Relaxed structures: V2Ru

In V2Ru, every Ru atom was replaced by Fe, Ni or Ir. Each began in the structure of V2Ru, and the atoms and the lattice relaxed within its symmetry.

V2Ru (I4/mmm), relaxed in PBEsol (our DFT code):
{"group": "I4/mmm", "cell": {"a": 2.946, "c": 8.962}, "sites": [["Ru", "2a", 0, 0, 0], ["V", "4e", 0, 0, 0.3306]]}

V2Ru (I4/mmm), relaxed in LDA (VASP):
{"group": "I4/mmm", "cell": {"a": 2.924, "c": 8.892}, "sites": [["Ru", "2a", 0, 0, 0], ["V", "4e", 0, 0, 0.3301]]}

V2Ru (I4/mmm), relaxed in rMS-RPBEl (VASP):
{"group": "I4/mmm", "cell": {"a": 2.968, "c": 9.044}, "sites": [["Ru", "2a", 0, 0, 0], ["V", "4e", 0, 0, 0.3315]]}

V2Ru (I4/mmm), relaxed in HSE06 (our DFT code):
{"group": "I4/mmm", "cell": {"a": 2.941, "c": 8.992}, "sites": [["Ru", "2a", 0, 0, 0], ["V", "4e", 0, 0, 0.3309]]}

V2Ru (I4/mmm), relaxed in HSE12s (our DFT code):
{"group": "I4/mmm", "cell": {"a": 2.932, "c": 8.979}, "sites": [["Ru", "2a", 0, 0, 0], ["V", "4e", 0, 0, 0.3315]]}

V2Fe (I4/mmm), spin-polarized, relaxed in LDA (VASP):
{"group": "I4/mmm", "cell": {"a": 2.837, "c": 8.568}, "sites": [["Fe", "2a", 0, 0, 0], ["V", "4e", 0, 0, 0.3359]]}

V2Fe (I4/mmm), spin-polarized, relaxed in rMS-RPBEl (VASP) (doubtful):
{"group": "I4/mmm", "cell": {"a": 2.905, "c": 8.829}, "sites": [["Fe", "2a", 0, 0, 0], ["V", "4e", 0, 0, 0.3382]]}

V2Ni (I4/mmm), unstable to distortion according to a learned potential, relaxed in PBEsol (our DFT code):
{"group": "I4/mmm", "cell": {"a": 2.968, "c": 8.313}, "sites": [["Ni", "2a", 0, 0, 0], ["V", "4e", 0, 0, 0.3327]]}

V2Ni (I4/mmm), unstable to distortion according to a learned potential, relaxed in LDA (VASP):
{"group": "I4/mmm", "cell": {"a": 2.945, "c": 8.2}, "sites": [["Ni", "2a", 0, 0, 0], ["V", "4e", 0, 0, 0.3326]]}

V2Ni (I4/mmm), unstable to distortion according to a learned potential, relaxed in rMS-RPBEl (VASP):
{"group": "I4/mmm", "cell": {"a": 2.989, "c": 8.405}, "sites": [["Ni", "2a", 0, 0, 0], ["V", "4e", 0, 0, 0.3338]]}

V2Ni (I4/mmm), unstable to distortion according to a learned potential, relaxed in HSE12s (our DFT code):
{"group": "I4/mmm", "cell": {"a": 2.957, "c": 8.34}, "sites": [["Ni", "2a", 0, 0, 0], ["V", "4e", 0, 0, 0.3318]]}

V2Ir (I4/mmm), relaxed in PBEsol (our DFT code):
{"group": "I4/mmm", "cell": {"a": 2.958, "c": 9.041}, "sites": [["Ir", "2a", 0, 0, 0], ["V", "4e", 0, 0, 0.3249]]}

V2Ir (I4/mmm), relaxed in LDA (VASP):
{"group": "I4/mmm", "cell": {"a": 2.939, "c": 8.982}, "sites": [["Ir", "2a", 0, 0, 0], ["V", "4e", 0, 0, 0.3243]]}

V2Ir (I4/mmm), relaxed in rMS-RPBEl (VASP):
{"group": "I4/mmm", "cell": {"a": 2.977, "c": 9.094}, "sites": [["Ir", "2a", 0, 0, 0], ["V", "4e", 0, 0, 0.3268]]}

V2Ir (I4/mmm), relaxed in HSE06 (our DFT code):
{"group": "I4/mmm", "cell": {"a": 2.944, "c": 9.142}, "sites": [["Ir", "2a", 0, 0, 0], ["V", "4e", 0, 0, 0.3255]]}

V2Ir (I4/mmm), relaxed in HSE12s (our DFT code):
{"group": "I4/mmm", "cell": {"a": 2.933, "c": 9.147}, "sites": [["Ir", "2a", 0, 0, 0], ["V", "4e", 0, 0, 0.3261]]}

V2Fe (I4/mmm), held on the lattice of V2Ru, spin-polarized, relaxed in r2SCAN (our DFT code) (doubtful):
{"group": "I4/mmm", "cell": {"a": 2.962, "c": 9.023}, "sites": [["Fe", "2a", 0, 0, 0], ["V", "4e", 0, 0, 0.3363]]}

V2Fe (I4/mmm), held on the lattice of V2Ru, spin-polarized, relaxed in PBEsol (our DFT code):
{"group": "I4/mmm", "cell": {"a": 2.946, "c": 8.962}, "sites": [["Fe", "2a", 0, 0, 0], ["V", "4e", 0, 0, 0.3372]]}

V2Fe (I4/mmm), held on the lattice of V2Ru, spin-polarized, relaxed in LDA (VASP):
{"group": "I4/mmm", "cell": {"a": 2.924, "c": 8.891}, "sites": [["Fe", "2a", 0, 0, 0], ["V", "4e", 0, 0, 0.3366]]}

V2Fe (I4/mmm), held on the lattice of V2Ru, spin-polarized, relaxed in rMS-RPBEl (VASP) (doubtful):
{"group": "I4/mmm", "cell": {"a": 2.969, "c": 9.043}, "sites": [["Fe", "2a", 0, 0, 0], ["V", "4e", 0, 0, 0.3381]]}
